Relaxed crystal structures

LiNb2B6 (P6/mmm), relaxed in r2SCAN:
{"group": "P6/mmm", "cell": {"a": 5.29, "c": 3.316}, "sites": [["Li", "1a", 0, 0, 0], ["Nb", "2c", "1/3", "2/3", 0], ["B", "6k", 0.33, 0, 0.5]]}

LiNbMoB6 (P-6m2), relaxed in r2SCAN:
{"group": "P-6m2", "cell": {"a": 5.252, "c": 3.266}, "sites": [["Li", "1a", 0, 0, 0], ["Nb", "1c", "1/3", "2/3", 0], ["Mo", "1e", "2/3", "1/3", 0], ["B", "6m", 0.331, 0.002, 0.5]]}

LiNbMoB6 (P63/mmc), relaxed in r2SCAN:
{"group": "P6_3/mmc", "cell": {"a": 5.24, "c": 6.544}, "sites": [["Nb", "2b", 0, 0, 0.25], ["Mo", "2c", "1/3", "2/3", 0.25], ["Li", "2d", "1/3", "2/3", 0.75], ["B", "12i", 0.335, 0, 0]]}

LiNbCrB6 (P63/mmc), relaxed in r2SCAN:
{"group": "P6_3/mmc", "cell": {"a": 5.197, "c": 6.382}, "sites": [["Nb", "2b", 0, 0, 0.25], ["Cr", "2c", "1/3", "2/3", 0.25], ["Li", "2d", "1/3", "2/3", 0.75], ["B", "12i", 0.337, 0, 0]]}

LiNbCrB6 (P63/mmc), no spin, relaxed in r2SCAN:
{"group": "P6_3/mmc", "cell": {"a": 5.185, "c": 6.362}, "sites": [["Nb", "2b", 0, 0, 0.25], ["Cr", "2c", "1/3", "2/3", 0.25], ["Li", "2d", "1/3", "2/3", 0.75], ["B", "12i", 0.3371, 0, 0]]}

LiNbVMoB6 (Pnma), relaxed in r2SCAN:
{"group": "Pbnm", "cell": {"a": 6.459, "b": 18.684, "c": 3.028}, "sites": [["Li", "4c", 0.8726, 0.1784, 0.25], ["Nb", "4c", 0.3728, 0.178, 0.25], ["Mo", "4c", 0.3678, 0.4538, 0.25], ["V", "4c", 0.8771, 0.4542, 0.25], ["B", "4c", 0.118, 0.2724, 0.25], ["B", "4c", 0.6259, 0.2736, 0.25], ["B", "4c", 0.1236, 0.3671, 0.25], ["B", "4c", 0.624, 0.3683, 0.25], ["B", "4c", 0.1246, 0.0809, 0.25], ["B", "4c", 0.6204, 0.0818, 0.25]]}

Li3Nb3Mo4B20 (Immm), relaxed in r2SCAN:
{"group": "Immm", "cell": {"a": 15.167, "b": 5.249, "c": 6.525}, "sites": [["Li", "2a", 0, 0, 0], ["Li", "4f", 0.2998, 0.5, 0], ["Nb", "4f", 0.1012, 0.5, 0], ["Nb", "2c", 0.5, 0.5, 0], ["Mo", "4e", 0.2006, 0, 0], ["Mo", "4e", 0.3946, 0, 0], ["B", "8l", 0, 0.3292, 0.246], ["B", "16o", 0.1009, 0.1654, 0.2525], ["B", "16o", 0.2009, 0.3353, 0.2502]]}

LiNbMoB6 (R3m), relaxed in r2SCAN:
{"group": "R3m", "cell": {"a": 5.253, "c": 9.767}, "sites": [["Li", "3a", 0, 0, 0], ["Nb", "3a", 0, 0, 0.3337], ["Mo", "3a", 0, 0, 0.6637], ["B", "18c", 0.3339, 0.0015, 0.1655]]}

Li4Nb4WMo4B27 (P31m), relaxed in r2SCAN:
{"group": "P31m", "cell": {"a": 9.087, "c": 9.724}, "sites": [["W", "1a", 0, 0, 0.3315], ["W", "1a", 0, 0, 0.665], ["Li", "2b", "1/3", "2/3", -0.0002], ["Nb", "2b", "1/3", "2/3", 0.3342], ["Mo", "2b", "1/3", "2/3", 0.6637], ["Li", "3c", 0.3336, 0, 0.3323], ["Nb", "3c", 0.3325, 0, 0.6667], ["Mo", "3c", 0.3317, 0, 0.9979], ["Li", "3c", 0.6663, 0, 0.6677], ["Nb", "3c", 0.6678, 0, 0.0011], ["Mo", "3c", 0.6677, 0, 0.3303], ["B", "6d", 0.22, 0.1097, 0.1653], ["B", "6d", 0.556, 0.7769, 0.1662], ["B", "6d", 0.4439, 0.8887, 0.166], ["B", "6d", 0.2219, 0.1117, 0.4979], ["B", "6d", 0.5566, 0.778, 0.4982], ["B", "6d", 0.4456, 0.8899, 0.4988], ["B", "6d", 0.2204, 0.1106, 0.8336], ["B", "6d", 0.5552, 0.7782, 0.8322], ["B", "6d", 0.4443, 0.8882, 0.8326]]}

Li8Nb8WMo9B54 (P31m), relaxed in r2SCAN:
{"group": "P31m", "cell": {"a": 9.087, "c": 9.728}, "sites": [["W", "1a", 0, 0, 0.3316], ["Mo", "1a", 0, 0, 0.6646], ["Li", "2b", "1/3", "2/3", -0.0002], ["Nb", "2b", "1/3", "2/3", 0.3341], ["Mo", "2b", "1/3", "2/3", 0.6636], ["Li", "3c", 0.3337, 0, 0.3323], ["Nb", "3c", 0.3325, 0, 0.6668], ["Mo", "3c", 0.3318, 0, 0.998], ["Li", "3c", 0.667, 0, 0.6677], ["Nb", "3c", 0.6679, 0, 0.0011], ["Mo", "3c", 0.6676, 0, 0.3302], ["B", "6d", 0.22, 0.1097, 0.1653], ["B", "6d", 0.556, 0.7769, 0.1662], ["B", "6d", 0.4439, 0.8887, 0.166], ["B", "6d", 0.222, 0.1117, 0.4974], ["B", "6d", 0.5567, 0.7781, 0.4981], ["B", "6d", 0.4456, 0.8899, 0.4988], ["B", "6d", 0.2204, 0.1105, 0.834], ["B", "6d", 0.5553, 0.7782, 0.8322], ["B", "6d", 0.4444, 0.8882, 0.8326]]}

Li3Nb3Mo4B20 (Imm2), relaxed in r2SCAN:
{"group": "Imm2", "cell": {"a": 5.244, "b": 6.523, "c": 15.153}, "sites": [["Li", "2a", 0, 0, 0], ["Nb", "2b", 0, 0.5, 0.6002], ["Mo", "2a", 0, 0, 0.1998], ["Li", "2b", 0, 0.5, 0.7994], ["Nb", "2a", 0, 0, 0.3965], ["Mo", "2b", 0, 0.5, -0.0013], ["Nb", "2a", 0, 0, 0.6019], ["Li", "2b", 0, 0.5, 0.1991], ["Mo", "2a", 0, 0, 0.7995], ["Mo", "2b", 0, 0.5, 0.3999], ["B", "8e", 0.3279, 0.2442, -0.0006], ["B", "8e", 0.1645, 0.2506, 0.1002], ["B", "8e", 0.3324, 0.2523, 0.2003], ["B", "8e", 0.1674, 0.2506, 0.2993], ["B", "8e", 0.3345, 0.2505, 0.3983]]}

Li3Nb3Mo4B20 (P2/m), relaxed in r2SCAN:
{"group": "P2/m", "cell": {"a": 5.218, "b": 3.017, "c": 17.17, "beta": 95.81}, "sites": [["Li", "1a", 0, 0, 0], ["Nb", "1e", 0.5, 0.5, 0], ["Nb", "2m", 0.0679, 0, 0.1988], ["Li", "2n", 0.565, 0.5, 0.1928], ["Mo", "2m", 0.1271, 0, 0.3886], ["Mo", "2n", 0.6334, 0.5, 0.3888], ["B", "2m", 0.3633, 0, 0.0975], ["B", "2m", 0.7032, 0, 0.0973], ["B", "2n", 0.2013, 0.5, 0.1005], ["B", "2n", 0.8662, 0.5, 0.1001], ["B", "2m", 0.4341, 0, 0.2963], ["B", "2m", 0.7649, 0, 0.2961], ["B", "2n", 0.2705, 0.5, 0.2958], ["B", "2n", 0.927, 0.5, 0.2944], ["B", "2m", 0.1732, 0, 0.5178], ["B", "2n", 0.6734, 0.5, 0.5179]]}
